Relaxed point defects in CuAlTe2 (I-42d)

Each is one defect in a periodic cell, named by the atoms that it adds and removes. Nearby atoms may have rearranged, and its site needn't be the most stable one. Unless it was free, the lattice is the bulk crystal's, which may come from another functional.

One interstitial H atom (Al12Cu12HTe24, charge +1), loosely relaxed in r2SCAN+rVV10:
49
Lattice="3.0076 -9.0228 -5.9753 3.0076 9.0228 -5.9753 9.0228 -3.0076 5.9753" pbc="T T T"
Cu 6.033 -3.022 -8.957
Al 9.108 -0.082 -8.904
Cu 5.988 3.072 -8.9
Te 4.514 -4.457 -7.475
Te 7.529 -1.583 -7.458
Te 4.532 1.538 -7.468
Al 6.103 -5.973 -6.063
Cu 3.03 -3 -5.979
Cu 9.039 -3.026 -5.962
Al 6.047 -0.005 -5.968
Al 12.029 -0.002 -5.969
Cu 3.023 3 -5.981
Al 5.97 6.028 -5.943
Te 4.556 -7.613 -4.57
Te 7.591 -4.526 -4.467
Te 13.592 -4.532 -4.464
Te 4.471 -1.502 -4.49
Te 10.482 -1.51 -4.481
Te 7.604 1.497 -4.486
Te 4.459 4.486 -4.47
H 4.464 -6.269 -3.353
Cu 9.064 -6.025 -2.993
Al 6.046 -2.981 -3.009
Al 12.036 -3.013 -2.998
Cu 3.025 0.005 -3.003
Cu 9.041 -0.004 -2.986
Al 6.057 3.005 -2.997
Al 12.03 3.015 -2.978
Cu 9.038 5.998 -2.987
Te 10.518 -10.556 -1.515
Te 7.539 -7.451 -1.502
Te 10.546 -4.569 -1.498
Te 4.548 -4.517 -1.453
Te 7.541 -1.453 -1.494
Te 1.515 -1.417 -1.49
Te 4.55 1.431 -1.52
Te 10.547 1.44 -1.497
Te 7.538 4.561 -1.489
Cu 11.935 5.972 -0.051
Cu 6.033 -6.02 0.003
Al 9.042 -3.016 -0.007
Cu 6.042 -0.006 -0.003
Al 9.04 2.994 -0.012
Te 10.593 -7.501 1.483
Te 7.479 -4.512 1.489
Te 4.602 -1.529 1.475
Te 10.598 -1.511 1.482
Te 7.484 1.497 1.482
Al 9.045 -0.005 2.963

One interstitial H atom (Al12Cu12HTe24, charge -1), loosely relaxed in r2SCAN+rVV10:
49
Lattice="3.0076 -9.0228 -5.9753 3.0076 9.0228 -5.9753 9.0228 -3.0076 5.9753" pbc="T T T"
Cu 6.08 -2.947 -8.919
Te 4.597 1.507 -7.493
Te 4.53 -4.376 -7.443
Te 7.623 -1.578 -7.419
Al 5.988 -5.996 -5.994
Cu 9.165 -3.104 -6.002
Al 6.072 -0.028 -5.967
Cu 3.106 2.938 -6.01
Al 5.97 5.991 -5.955
Cu 8.99 3.025 -5.925
Te 4.465 -7.527 -4.499
Te 7.527 -4.452 -4.509
Te 13.654 -4.469 -4.469
Te 4.438 -1.463 -4.478
Te 10.534 -1.52 -4.508
Te 7.566 1.505 -4.441
Te 4.464 4.475 -4.437
Al 6.029 -9.019 -2.989
Cu 3.03 -6.007 -3.015
Al 5.977 -2.982 -2.991
Al 12.061 -3.022 -2.995
Cu 2.956 0.006 -2.98
Cu 9.053 -0.034 -3.019
Al 12.021 2.991 -3.002
Cu 8.858 -5.929 -2.916
Al 6.092 3.063 -2.898
Cu 9.062 6.024 -2.875
Te 10.671 -10.417 -1.657
Te 4.498 -4.557 -1.487
Te 10.508 -4.558 -1.512
Te 1.48 -1.462 -1.488
Te 7.499 -1.434 -1.503
Te 10.598 1.367 -1.528
Te 4.466 1.481 -1.53
Te 7.472 -7.471 -1.433
Te 7.726 4.412 -1.369
Cu 11.98 -11.95 -0.08
Al 9.097 -9.071 -0.082
Cu 12.012 -5.984 0.02
Al 9.002 -3.01 -0.018
Cu 5.879 -0.067 -0.043
Al 9.228 2.625 0.366
Te 10.595 -1.528 1.425
Te 10.579 -7.523 1.475
Te 7.458 -4.493 1.509
Te 4.542 -1.576 1.529
Te 7.129 1.538 1.495
H 10.012 1.502 1.475
Al 9.208 0.399 2.589

One interstitial H atom (Al12Cu12HTe24, charge -3), loosely relaxed in r2SCAN+rVV10:
49
Lattice="3.0076 -9.0228 -5.9753 3.0076 9.0228 -5.9753 9.0228 -3.0076 5.9753" pbc="T T T"
Cu 5.794 -3.067 -9.129
Te 4.331 -4.525 -7.56
Te 7.47 -1.594 -7.582
Te 4.563 1.576 -7.576
Al 5.97 -5.874 -6.053
Cu 9.071 -2.999 -6.128
Al 6.065 0.04 -6.074
Te 13.486 -4.403 -4.604
Te 4.524 -1.506 -4.585
Te 10.485 -1.484 -4.559
Te 4.514 4.558 -4.553
Te 4.516 -7.485 -4.543
Te 7.595 -4.443 -4.53
Te 7.542 1.576 -4.529
Cu 3.052 -5.967 -3.078
Al 6.077 -2.942 -3.051
Cu 9.059 0.058 -3.099
Al 6.017 -9.033 -3.027
Al 11.982 -3.033 -3
Al 6.078 3.157 -2.959
Cu 8.967 -5.867 -2.882
Cu 3.193 -0.108 -2.946
Cu 8.914 5.985 -2.927
Te 10.542 -10.567 -1.574
Te 4.54 -4.493 -1.559
Te 7.481 -1.284 -1.583
Te 10.55 1.514 -1.609
Te 7.49 -7.464 -1.5
Te 1.523 -1.433 -1.546
Te 4.494 1.579 -1.536
Te 10.37 -4.321 -1.392
Te 7.604 4.448 -1.414
Cu 11.991 -5.901 -0.152
Al 9.068 -9.027 -0.066
Cu 12.099 0.078 -0.138
Cu 6.019 -5.954 -0.024
Al 3.044 -2.937 -0.032
Cu 0.023 0.053 -0.045
Cu 6.01 0.187 -0.028
Al 8.837 -2.528 0.334
Al 10.117 1.879 1.11
Te 10.629 -7.465 1.387
H 8.063 -1.356 1.375
Te 7.458 -4.461 1.502
Te 10.947 -1.553 1.497
Te 4.621 -1.446 1.45
Te 7.335 1.742 1.496
Al 8.845 -0.193 2.457
Al 9.04 -6.026 2.906

One interstitial H atom (Al12Cu12HTe24, charge -2, atomic moments summing to 0.4 μB), loosely relaxed in r2SCAN+rVV10:
49
Lattice="3.0076 -9.0228 -5.9753 3.0076 9.0228 -5.9753 9.0228 -3.0076 5.9753" pbc="T T T"
Cu 6.077 -2.941 -8.932
Te 4.603 1.514 -7.506
Te 4.591 -4.414 -7.446
Te 7.615 -1.577 -7.419
Al 6.032 -5.977 -5.957
Cu 9.182 -3.084 -6.006
Cu 3.057 -2.983 -6.014
Al 6.067 -0.02 -5.964
Cu 3.1 2.933 -6.03
Al 5.954 5.983 -5.964
Cu 8.973 3.041 -5.893
Te 4.482 -7.535 -4.503
Te 13.64 -4.477 -4.492
Te 7.585 -4.441 -4.471
Te 4.448 -1.47 -4.473
Te 10.534 -1.507 -4.489
Te 7.558 1.505 -4.42
Te 4.443 4.472 -4.449
Al 6.036 -9.02 -2.981
Cu 3.046 -6.006 -3.029
Al 5.993 -2.984 -2.997
Al 12.078 -3.028 -3.015
Cu 2.947 -0.007 -2.993
Cu 9.063 -0.02 -2.983
Al 6.066 3.071 -2.9
Cu 9.059 6.022 -2.877
Cu 8.857 -5.925 -2.829
Te 10.65 -10.416 -1.647
Te 4.502 -4.55 -1.487
Te 10.541 -4.549 -1.506
Te 1.474 -1.469 -1.502
Te 7.504 -1.436 -1.49
Te 10.633 1.405 -1.546
Te 4.445 1.483 -1.546
Te 7.448 -7.473 -1.391
Te 7.7 4.422 -1.388
Cu 11.972 -11.95 -0.086
Al 9.102 -9.066 -0.065
Cu 5.852 -0.072 -0.065
Al 9.033 -3.011 -0.011
Al 9.154 2.589 0.362
Te 10.646 -7.513 1.418
Te 10.605 -1.527 1.428
Te 7.481 -4.487 1.513
Te 4.527 -1.586 1.52
Te 7.015 1.538 1.529
H 9.941 1.484 1.474
Al 9.153 0.406 2.591
Al 9.052 -6.068 2.93
